Relaxed surfaces of Ir2Ga (P2/m)

Miller indices refer to the conventional cell with roughly a = 4.6 Å, b = 2.8 Å, c = 6.6 Å, beta = 98.6°. A slab's termination, or an adsorbate's site, needn't be the most stable one. Unless it was free, the lattice is the bulk crystal's, which may come from another functional.

A (001) slab (4 Ga and 8 Ir atoms), relaxed in r2SCAN:
12
Lattice="2.8045 0 0 0 4.626 0 0 0 25.3076" pbc="T T F"
Ga 1.402 4.039 7.112
Ir 0 1.718 7.269
Ir 0 4.54 9.333
Ir 1.402 2.27 9.483
Ga 1.402 0.683 11.461
Ir 0 3.06 11.675
Ir 0 0.583 13.633
Ga 1.402 2.96 13.847
Ir 1.402 1.373 15.824
Ir 0 3.729 15.974
Ir 0 1.925 18.038
Ga 1.402 4.23 18.196

A (20-1) slab (10 Ga and 20 Ir atoms), relaxed in r2SCAN:
30
Lattice="2.8045 0 0 0 13.2646 0 0 0 23.9706" pbc="T T F"
Ga 1.402 2.149 7.235
Ir 0 0.01 7.475
Ir 1.402 6.571 7.525
Ir 0 8.908 7.466
Ga 1.402 11.081 7.459
Ir 0 4.294 7.775
Ir 0 1.857 9.525
Ga 1.402 8.398 9.516
Ir 0 6.192 9.722
Ir 1.402 12.75 9.692
Ga 1.402 3.959 9.984
Ir 0 10.484 10.052
Ga 1.402 1.256 11.695
Ir 0 8.034 11.727
Ir 1.402 5.705 11.985
Ir 0 12.337 11.985
Ir 0 3.375 12.244
Ga 1.402 10.154 12.276
Ir 0 0.926 13.919
Ga 1.402 7.45 13.986
Ir 0 5.218 14.249
Ir 1.402 11.924 14.279
Ir 0 9.552 14.445
Ga 1.402 3.011 14.455
Ir 0 7.116 16.195
Ir 1.402 4.838 16.446
Ga 1.402 0.328 16.512
Ir 0 2.501 16.505
Ir 0 11.399 16.496
Ga 1.402 9.261 16.736

A (111) slab (10 Ga and 20 Ir atoms), relaxed in r2SCAN:
30
Lattice="5.4097 0 0 0.6132 7.1186 0 0 0 23.4201" pbc="T T F"
Ga 0.779 5.826 7.091
Ga 2.873 3.206 7.2
Ir 3.559 5.687 7.311
Ir 1.419 0.892 7.392
Ir 4.091 1.005 7.489
Ir 5.599 3.318 7.535
Ir 2.017 4.727 9.355
Ga 4.775 4.843 9.412
Ir 2.695 0.017 9.51
Ir 6.019 7.091 9.534
Ga 1.402 2.28 9.585
Ir 4.114 2.39 9.749
Ir 0.524 3.757 11.545
Ga 3.211 3.904 11.606
Ir 1.864 6.139 11.71
Ir 4.569 6.139 11.71
Ga 5.314 1.256 11.814
Ir 2.591 1.402 11.875
Ir 4.411 2.77 13.671
Ga 1.713 2.879 13.835
Ir 5.829 5.143 13.91
Ir 3.119 5.187 13.886
Ga 3.75 0.316 14.008
Ir 1.098 0.432 14.065
Ir 2.926 1.841 15.885
Ir 4.434 4.154 15.931
Ir 1.696 4.267 16.028
Ir 5.579 6.591 16.109
Ga 0.243 1.953 16.221
Ga 2.95 6.452 16.329

A (10-1) slab (16 Ga and 32 Ir atoms), relaxed in r2SCAN with the first 22 atoms held:
48
Lattice="5.609 0 0 0 7.4491 0 0 0 30.4603" pbc="T T F"
Ir 0 5.187 11.584
Ir 2.804 5.187 11.584
Ga 1.402 7.369 11.973
Ga 4.207 7.369 11.973
Ir 0 1.736 13.148
Ir 2.804 1.736 13.148
Ir 1.402 4.056 13.602
Ir 4.207 4.056 13.602
Ir 0 6.375 14.055
Ir 2.804 6.375 14.055
Ga 1.402 0.742 15.23
Ga 4.207 0.742 15.23
Ir 0 2.925 15.619
Ir 2.804 2.925 15.619
Ga 1.402 5.107 16.008
Ga 4.207 5.107 16.008
Ir 0 6.923 17.183
Ir 2.804 6.923 17.183
Ir 1.402 1.793 17.637
Ir 4.207 1.793 17.637
Ir 0 4.113 18.09
Ir 2.804 4.113 18.09
Ga 4.207 5.355 7.238
Ir 0.04 0.055 7.643
Ir 2.764 0.055 7.643
Ga 1.402 2.186 7.923
Ga 4.207 2.099 7.971
Ir 0 4.007 9.069
Ir 2.805 4.007 9.069
Ir 1.402 6.284 9.536
Ir 4.207 6.316 9.574
Ir 0.003 1.171 10.104
Ir 2.802 1.171 10.104
Ga 4.207 3.028 11.15
Ga 1.402 3.02 11.183
Ga 4.207 5.955 19.206
Ga 1.402 5.911 19.289
Ir 0.01 0.656 19.622
Ir 2.795 0.656 19.622
Ga 1.402 2.94 20.047
Ga 4.207 2.957 20.07
Ir 2.835 4.805 21.269
Ir 5.578 4.805 21.269
Ir 4.207 7.05 21.591
Ir 1.402 7.09 21.606
Ir 2.843 1.883 21.951
Ir 5.57 1.883 21.951
Ga 1.402 3.694 22.981
